Relaxed structures: GaAs0.25Sb0.75/In0.1875Al0.25Ga0.5625As0.3125Sb0.6875 on GaAs0.25Sb0.75(001)

Each layer is strained to the substrate's lattice, and an alloy is one quasirandom cell.

A superlattice of the two layers (Al5As12Ga39In4Sb36), relaxed in r2SCAN:
96
Lattice="8.4782 0 0 0 8.4782 0 0 0 36.3282" pbc="T T T"
Ga 0.036 4.244 0.669
Ga 4.2 4.195 0.692
Ga 0.099 8.469 0.75
Ga 4.129 0.035 0.818
As 2.086 0.022 2.247
Sb 6.38 0.009 2.222
Sb 6.375 4.217 2.185
Sb 2.1 4.225 2.253
Ga 2.021 2.029 3.729
Ga 6.357 6.345 3.719
Ga 2.111 6.459 3.666
Ga 6.465 2.119 3.775
As 0.011 2.1 5.204
Sb 4.234 2.104 5.186
Sb 0.007 6.366 5.24
Sb 4.224 6.37 5.239
Ga 8.472 0.113 6.683
Ga 0.014 4.115 6.668
Ga 4.225 4.206 6.743
Ga 4.243 0.028 6.757
Sb 2.104 0.052 8.256
Sb 6.372 0.052 8.26
Sb 2.102 4.178 8.264
Sb 6.374 4.184 8.264
Ga 2.103 6.356 9.703
Ga 6.369 6.374 9.726
Ga 2.12 2.113 9.894
Ga 6.354 2.098 9.905
As 0.009 2.093 11.248
As 4.226 2.103 11.259
Sb 0.009 6.379 11.252
Sb 4.225 6.367 11.257
Ga 8.466 4.132 12.623
Ga 0.079 0.103 12.733
Ga 4.15 0.116 12.743
Ga 4.248 4.118 12.683
As 2.104 0.072 14.175
Sb 6.365 0.06 14.212
Sb 2.087 4.198 14.158
Sb 6.391 4.178 14.218
Ga 2.105 6.46 15.529
Ga 2.035 2.051 15.688
Ga 6.37 6.368 15.673
Ga 6.47 2.107 15.844
Sb 4.19 6.326 17.129
As 0.063 2.081 17.21
Sb 4.202 2.163 17.193
Sb 0.048 6.394 17.164
Ga 0.053 4.148 18.581
Ga 0.081 0.086 18.694
Ga 4.183 4.258 18.736
In 4.131 8.467 18.879
Sb 6.409 4.223 20.157
As 1.945 0.015 20.318
Sb 6.498 0.024 20.305
Sb 2.056 4.233 20.279
Ga 6.465 6.324 21.739
Ga 1.996 6.465 21.735
Al 2.039 2.005 21.768
Ga 6.416 2.162 21.799
Sb 4.241 6.41 23.106
Sb 4.237 2.077 23.222
Sb 8.456 6.384 23.446
Sb 8.457 2.097 23.451
Ga 0.004 4.24 24.949
In 4.215 4.291 24.859
In 4.35 8.431 24.996
Al 8.352 0.003 25.091
Sb 6.419 4.259 26.545
Sb 2.044 4.273 26.557
Sb 2.064 8.458 26.584
As 6.417 8.458 26.624
Ga 6.328 2.045 28.004
Al 2.208 2.142 28.068
Ga 6.409 6.432 28.075
Al 2.094 6.351 28.163
As 4.275 2.189 29.397
As 4.265 6.297 29.386
Sb 0.004 2.1 29.547
As 8.475 6.395 29.533
Ga 4.286 4.254 30.796
Ga 8.438 4.355 30.935
In 4.173 8.473 30.891
Ga 0.071 8.38 31.026
Sb 2.157 4.26 32.364
Sb 6.324 4.267 32.487
As 2.063 8.437 32.472
Sb 6.413 8.454 32.528
Al 2.104 2.022 33.832
Ga 2.148 6.419 33.9
Ga 6.371 2.114 34.021
Ga 6.322 6.368 34.078
Sb 0.052 2.103 35.499
Sb 4.186 2.075 35.477
Sb 0.049 6.372 35.489
Sb 4.179 6.392 35.578
